Relaxed crystal structures

Co2SnGe (P21/c), relaxed in r2SCAN:
{"group": "P2_1/c", "cell": {"a": 6.679, "b": 6.299, "c": 5.617, "beta": 90.01}, "sites": [["Co", "4e", 0.095, 0.1986, 0.0035], ["Co", "4e", 0.3302, 0.7059, 0.4931], ["Sn", "4e", 0.3784, 0.0902, 0.2946], ["Ge", "4e", 0.1156, 0.5527, 0.1953]]}

CoCuAl2 (P4/mmm), relaxed in r2SCAN:
{"group": "P4/mmm", "cell": {"a": 2.914, "c": 5.72}, "sites": [["Co", "1a", 0, 0, 0], ["Cu", "1b", 0, 0, 0.5], ["Al", "2h", 0.5, 0.5, 0.2355]]}
